Relaxed structures from a DFT study of Sn on Al's site at the 1/2⟨110⟩ edge dislocation in Al (Fm-3m)

They can include metastable forms and reference structures, such as a clean host or a free molecule. Learned potentials proposed many of the starting structures, and made any amorphous part.

The defect in the perfect supercell (Al287Sn), relaxed in PBEsol with the first 48 atoms held:
288
Lattice="22.7141 0 0 11.357 20.8642 0 0 0 9.8355" pbc="T T T"
Al 5.679 6.955 0
Al 8.518 6.955 0
Al 11.357 6.955 0
Al 14.196 6.955 0
Al 9.937 2.318 0.82
Al 18.455 9.273 0.82
Al 21.294 9.273 0.82
Al 24.134 9.273 0.82
Al 21.294 16.228 0.82
Al 8.518 4.637 1.639
Al 11.357 4.637 1.639
Al 19.875 11.591 1.639
Al 22.714 11.591 1.639
Al 9.937 0 2.459
Al 7.098 6.955 2.459
Al 9.937 6.955 2.459
Al 12.777 6.955 2.459
Al 21.294 13.91 2.459
Al 17.036 9.273 3.279
Al 19.875 9.273 3.279
Al 22.714 9.273 3.279
Al 25.553 9.273 3.279
Al 9.937 4.637 4.098
Al 21.294 11.591 4.098
Al 5.679 6.955 4.918
Al 8.518 6.955 4.918
Al 11.357 6.955 4.918
Al 14.196 6.955 4.918
Al 9.937 2.318 5.737
Al 18.455 9.273 5.737
Al 21.294 9.273 5.737
Al 24.134 9.273 5.737
Al 21.294 16.228 5.737
Al 8.518 4.637 6.557
Al 11.357 4.637 6.557
Al 19.875 11.591 6.557
Al 22.714 11.591 6.557
Al 9.937 0 7.377
Al 7.098 6.955 7.377
Al 9.937 6.955 7.377
Al 12.777 6.955 7.377
Al 21.294 13.91 7.377
Al 17.036 9.273 8.196
Al 19.875 9.273 8.196
Al 22.714 9.273 8.196
Al 25.553 9.273 8.196
Al 9.937 4.637 9.016
Al 21.294 11.591 9.016
Al 2.862 0.011 0.004
Al 5.689 0.004 0.001
Al 8.521 0.002 0
Al 11.353 0.002 0
Al 14.185 0.004 0.002
Al 17.012 0.011 0.004
Al 0.046 0.072 0.02
Al 19.83 0.071 0.02
Al 17.033 6.958 -0.001
Al 25.555 6.959 0
Al 8.513 13.886 0.005
Al 11.361 13.886 0.005
Al 14.199 13.906 0.002
Al 17.04 13.907 0
Al 19.876 13.908 0
Al 22.712 13.909 0
Al 25.549 13.907 0
Al 28.389 13.907 0.001
Al 1.437 2.346 0.823
Al 4.268 2.326 0.821
Al 7.103 2.322 0.82
Al 12.772 2.322 0.82
Al 15.606 2.326 0.821
Al 18.438 2.346 0.824
Al 21.294 2.342 0.818
Al 7.096 9.269 0.821
Al 9.937 9.269 0.822
Al 12.778 9.269 0.821
Al 15.616 9.273 0.82
Al 26.973 9.273 0.82
Al 12.775 16.229 0.817
Al 15.621 16.226 0.818
Al 18.459 16.225 0.82
Al 24.129 16.226 0.82
Al 26.967 16.226 0.819
Al 29.813 16.229 0.818
Al 9.937 16.156 0.87
Al 2.846 4.648 1.641
Al 5.682 4.639 1.64
Al 14.193 4.64 1.64
Al 17.029 4.647 1.641
Al 19.872 4.648 1.638
Al 22.716 4.649 1.638
Al 8.515 11.582 1.645
Al 11.359 11.582 1.644
Al 14.198 11.588 1.64
Al 17.037 11.589 1.638
Al 25.551 11.59 1.639
Al 28.39 11.589 1.64
Al 14.222 18.55 1.641
Al 17.049 18.546 1.64
Al 19.878 18.546 1.639
Al 22.709 18.546 1.64
Al 25.539 18.546 1.642
Al 28.364 18.55 1.643
Al 11.405 18.545 1.705
Al 31.184 18.545 1.704
Al 21.294 0 2.444
Al 1.439 0.012 2.463
Al 4.27 0.005 2.462
Al 7.103 0.003 2.46
Al 12.77 0.003 2.46
Al 15.603 0.006 2.463
Al 18.434 0.013 2.464
Al 4.261 6.958 2.459
Al 15.614 6.958 2.46
Al 18.454 6.958 2.459
Al 21.294 6.96 2.458
Al 24.135 6.959 2.459
Al 9.937 13.884 2.479
Al 12.779 13.907 2.46
Al 15.62 13.907 2.457
Al 18.457 13.908 2.458
Al 24.132 13.908 2.459
Al 26.969 13.907 2.457
Al 29.811 13.906 2.461
Al 2.846 2.327 3.281
Al 5.683 2.322 3.28
Al 8.519 2.32 3.278
Al 11.354 2.32 3.28
Al 14.192 2.322 3.28
Al 17.028 2.326 3.283
Al 19.872 2.326 3.271
Al 22.717 2.325 3.269
Al 5.678 9.273 3.279
Al 8.517 9.269 3.28
Al 11.357 9.269 3.281
Al 14.196 9.273 3.28
Al 11.361 16.219 3.299
Al 14.204 16.223 3.272
Al 17.042 16.226 3.277
Al 19.877 16.226 3.278
Al 22.711 16.227 3.279
Al 25.546 16.226 3.278
Al 28.384 16.223 3.273
Al 31.227 16.218 3.299
Al 4.262 4.639 4.099
Al 7.1 4.638 4.098
Al 12.775 4.638 4.098
Al 15.612 4.639 4.1
Al 18.453 4.641 4.098
Al 21.294 4.648 4.091
Al 24.136 4.641 4.097
Al 7.096 11.587 4.1
Al 9.937 11.58 4.105
Al 12.779 11.587 4.098
Al 15.619 11.588 4.097
Al 18.457 11.59 4.098
Al 24.131 11.59 4.098
Al 26.969 11.589 4.097
Al 12.809 18.546 4.098
Al 15.633 18.547 4.098
Al 18.463 18.545 4.097
Al 21.294 18.546 4.098
Al 24.125 18.547 4.099
Al 26.956 18.546 4.099
Al 29.779 18.546 4.098
Al 32.651 18.546 4.098
Al 0.005 0.01 4.898
Al 2.847 0.005 4.923
Al 5.685 0.002 4.918
Al 8.52 0.001 4.918
Al 11.354 0.003 4.918
Al 14.189 0.002 4.92
Al 17.028 0.005 4.925
Al 19.87 0.009 4.898
Al 17.035 6.955 4.917
Al 19.874 6.959 4.915
Al 22.715 6.959 4.916
Al 25.554 6.955 4.917
Al 8.515 13.903 4.928
Al 11.359 13.902 4.926
Al 14.203 13.902 4.913
Al 17.039 13.906 4.916
Al 19.877 13.908 4.917
Al 22.712 13.908 4.918
Al 25.549 13.906 4.917
Al 28.385 13.901 4.915
Al 1.421 2.322 5.735
Al 4.263 2.321 5.739
Al 7.1 2.321 5.738
Al 12.774 2.32 5.738
Al 15.612 2.321 5.739
Al 18.452 2.321 5.737
Al 21.295 2.344 5.718
Al 7.097 9.269 5.738
Al 9.937 9.268 5.739
Al 12.778 9.27 5.738
Al 15.618 9.27 5.737
Al 26.971 9.27 5.737
Al 12.797 16.215 5.733
Al 15.628 16.222 5.733
Al 18.461 16.226 5.736
Al 24.128 16.225 5.737
Al 26.961 16.223 5.735
Al 29.792 16.216 5.734
Al 9.937 16.228 5.753
Al 11.404 18.547 6.492
Al 31.183 18.547 6.492
Al 2.842 4.639 6.556
Al 5.681 4.638 6.558
Al 14.194 4.638 6.558
Al 17.033 4.64 6.556
Al 19.873 4.646 6.552
Al 22.717 4.646 6.552
Al 8.515 11.579 6.559
Al 11.36 11.58 6.558
Al 14.203 11.581 6.555
Al 17.039 11.588 6.556
Al 25.55 11.589 6.556
Al 28.386 11.58 6.556
Al 14.224 18.542 6.554
Al 17.049 18.546 6.555
Al 19.879 18.546 6.557
Al 22.71 18.546 6.557
Al 25.54 18.546 6.556
Al 28.366 18.542 6.555
Al 21.294 0.072 7.326
Al 1.418 -0.001 7.379
Al 4.264 0.002 7.378
Al 7.102 0.002 7.377
Al 12.772 0.003 7.377
Al 15.609 0.002 7.379
Al 18.456 -0.001 7.38
Al 4.259 6.955 7.376
Al 15.616 6.955 7.377
Al 18.454 6.959 7.375
Al 21.295 6.959 7.374
Al 24.136 6.959 7.376
Al 9.937 13.886 7.378
Al 12.793 13.882 7.373
Al 15.625 13.902 7.376
Al 18.46 13.906 7.376
Al 24.128 13.906 7.377
Al 26.963 13.902 7.376
Al 29.795 13.882 7.373
Al 2.842 2.321 8.195
Al 5.682 2.321 8.197
Al 8.519 2.32 8.196
Al 11.355 2.32 8.197
Al 14.192 2.321 8.197
Al 17.033 2.322 8.195
Al 19.87 2.342 8.191
Al 22.718 2.342 8.191
Al 5.676 9.27 8.197
Al 8.517 9.269 8.198
Al 11.358 9.27 8.198
Al 14.198 9.27 8.197
Al 11.401 16.157 8.177
Al 14.219 16.217 8.193
Al 17.046 16.224 8.195
Al 19.878 16.227 8.196
Al 22.71 16.226 8.197
Al 25.542 16.224 8.195
Al 28.369 16.217 8.193
Al 31.185 16.156 8.177
Al 4.261 4.639 9.015
Al 7.1 4.638 9.016
Al 12.774 4.639 9.016
Al 15.613 4.639 9.015
Al 18.451 4.647 9.013
Al 21.295 4.648 9.013
Al 24.138 4.647 9.015
Al 7.094 11.581 9.017
Al 9.937 11.58 9.019
Al 12.781 11.581 9.019
Al 15.618 11.589 9.017
Al 18.457 11.589 9.016
Al 24.132 11.59 9.016
Al 26.97 11.589 9.017
Al 12.866 18.547 9.015
Al 15.649 18.546 9.016
Al 18.467 18.546 9.015
Al 21.294 18.546 9.016
Al 24.121 18.546 9.017
Al 26.939 18.547 9.016
Al 29.722 18.545 9.017
Sn 32.651 18.546 9.016
Al 19.873 6.958 9.834
Al 22.714 6.959 9.834
